Relaxed surfaces of Li3YN2 (Ia-3)

Miller indices refer to the conventional cell with roughly a = 10.4 Å. A slab's termination, or an adsorbate's site, needn't be the most stable one. Unless it was free, the lattice is the bulk crystal's, which may come from another functional.

A (111) slab (96 Li, 64 N and 32 Y atoms), relaxed in r2SCAN:
192
Lattice="14.7674 0 0 7.3837 12.7889 0 0 0 26.3917" pbc="T T F"
Li 8.795 0.741 7.771
Li 2.124 0.789 7.806
Li 13.022 1.445 7.806
Li 3.628 4.801 7.771
Li 9.728 7.246 7.771
Li 7.005 10.555 7.806
Y 5.472 0.989 7.865
Y 11.175 4.245 7.865
Y 5.504 7.555 7.865
Li 14.46 4.137 8.042
Li 18.722 10.454 8.042
Li 11.12 10.987 8.042
Y 7.384 4.263 8.125
Li 12.762 7.339 8.184
Li 16.798 7.382 8.184
Li 14.743 10.856 8.184
N 7.352 2.061 8.539
N 9.306 5.337 8.539
N 5.492 5.391 8.539
N 12.9 5.292 8.645
N 18.501 8.526 8.645
N 12.901 11.76 8.645
N 14.748 2.129 8.683
N 16.686 5.311 8.73
Li 14.847 6.412 8.707
N 11.024 8.471 8.73
N 14.767 8.526 8.703
Li 12.897 9.514 8.707
Li 16.558 9.652 8.707
N 9.238 11.741 8.683
N 20.317 11.707 8.683
N 16.592 11.795 8.73
N 3.714 1.925 8.788
N 11.243 2.254 8.788
N 7.194 8.61 8.788
Y 11.095 0.027 9.428
Y 1.859 3.167 9.428
Y 9.196 9.595 9.428
Y 0 0 9.48
Li 3.259 0.03 9.638
Li 7.708 0.037 9.607
Li 9.276 2.611 9.558
Li 13.111 2.807 9.638
Li 5.007 3.45 9.558
Li 3.562 6.095 9.607
Li 7.868 6.728 9.558
Li 10.881 6.656 9.607
Li 5.78 9.951 9.638
Li 6.965 2.039 10.583
Li 9.519 5.012 10.583
Li 5.667 5.737 10.583
Li 16.302 5.728 10.689
Li 11.577 8.596 10.689
Li 16.423 11.254 10.689
Li 4.071 1.791 10.922
Li 11.181 2.63 10.922
Y 13 5.309 10.937
Li 6.899 8.368 10.922
Y 14.767 8.526 10.917
Y 18.437 8.604 10.937
Y 12.865 11.665 10.937
Li 14.727 2.297 11.449
Li 20.182 11.606 11.449
Li 9.393 11.676 11.449
N 5.528 3.214 11.528
N 9.22 3.18 11.528
N 7.403 6.395 11.528
N 7.302 0.042 11.668
N 12.947 3.174 11.726
N 16.594 3.167 11.713
N 11.08 6.303 11.668
N 3.769 6.444 11.668
N 9.213 9.624 11.713
N 20.312 9.626 11.726
N 11.043 12.778 11.726
N 18.495 12.787 11.713
N 0 0 11.764
N 14.786 6.384 11.762
N 12.904 9.581 11.762
N 16.613 9.613 11.762
Li 12.785 1.092 11.984
Li 1.936 1.171 11.984
Li 7.429 10.526 11.984
Y 7.384 4.263 12.344
Y 9.215 1.058 12.394
Y 3.693 4.28 12.394
Y 9.244 7.451 12.394
Li 15.244 4.456 12.532
Li 11.004 10.148 12.532
Li 18.054 10.974 12.532
Li 5.799 1.411 12.56
Li 10.646 4.316 12.56
Li 5.707 7.061 12.56
Li 16.502 7.125 12.679
Li 12.687 7.724 12.679
Li 15.114 10.729 12.679
Li 14.421 6.323 13.712
Li 16.848 9.327 13.712
Li 13.033 9.927 13.712
Li 16.352 2.852 13.831
Li 9.061 9.99 13.831
Li 18.889 12.736 13.831
Li 11.481 6.078 13.86
Li 18.531 6.904 13.86
Li 14.291 12.596 13.86
Y 0 0 14.048
Y 12.937 3.205 13.997
Y 20.291 9.601 13.997
Y 11.075 12.772 13.997
Li 5.447 3.092 14.408
Li 9.366 3.171 14.408
Li 7.338 6.525 14.408
N 7.384 4.263 14.627
N 12.922 7.439 14.63
N 16.631 7.471 14.63
N 14.749 10.668 14.63
N 5.557 1.096 14.679
N 9.204 1.089 14.665
N 14.849 4.221 14.724
N 3.725 4.274 14.665
N 11.04 4.265 14.679
N 5.554 7.428 14.679
N 9.223 7.426 14.665
N 10.999 10.608 14.724
N 18.455 10.749 14.724
N 1.856 1.049 14.863
N 12.931 1.083 14.863
Li 7.424 1.966 14.943
Li 5.375 5.376 14.943
Li 9.352 5.446 14.943
N 7.364 10.657 14.863
Li 10.97 1.633 15.469
Li 3.313 2.472 15.469
Y 16.669 5.387 15.454
Y 11.098 8.448 15.454
Y 14.767 8.526 15.475
Li 7.868 8.684 15.469
Y 16.535 11.743 15.454
Li 13.112 5.798 15.702
Li 17.958 8.456 15.702
Li 13.232 11.324 15.702
Li 15.186 2.224 15.808
Li 9.1 11.315 15.808
Li 20.016 12.04 15.808
Li 2.377 0.813 16.833
Li 9.04 1.456 16.754
Li 12.875 1.652 16.833
Li 4.124 4.233 16.754
Li 14.443 4.226 16.785
Li 8.987 7.101 16.754
Li 6.899 10.324 16.833
Li 18.654 10.395 16.785
Li 11.205 10.957 16.785
Y 7.384 4.263 16.912
Y 5.524 1.096 16.964
Y 11.056 4.236 16.964
Y 5.571 7.457 16.964
N 10.908 2.009 17.604
N 3.67 2.338 17.604
N 7.573 8.442 17.604
N 7.404 2.134 17.709
N 5.53 5.31 17.709
N 9.218 5.345 17.709
N 12.943 5.257 17.662
N 16.634 5.292 17.747
Li 12.977 7.4 17.684
Li 16.638 7.538 17.684
N 11.033 8.526 17.747
N 14.767 8.526 17.689
N 18.511 8.58 17.662
Li 14.687 10.64 17.684
N 12.848 11.741 17.662
N 16.635 11.76 17.747
N 14.799 2.202 17.852
N 9.275 11.661 17.852
N 20.228 11.715 17.852
Li 14.792 6.196 18.208
Li 12.737 9.67 18.208
Li 16.773 9.713 18.208
Y 0 0 18.266
Li 7.691 0.126 18.35
Li 3.647 6.065 18.35
Li 10.813 6.598 18.35
Y 10.976 0.018 18.526
Y 1.911 3.274 18.526
Y 9.264 9.497 18.526
Li 9.129 2.818 18.586
Li 5.259 3.474 18.586
Li 13.356 3.522 18.621
Li 7.763 6.497 18.586
Li 19.807 9.806 18.621
Li 11.139 12.251 18.621
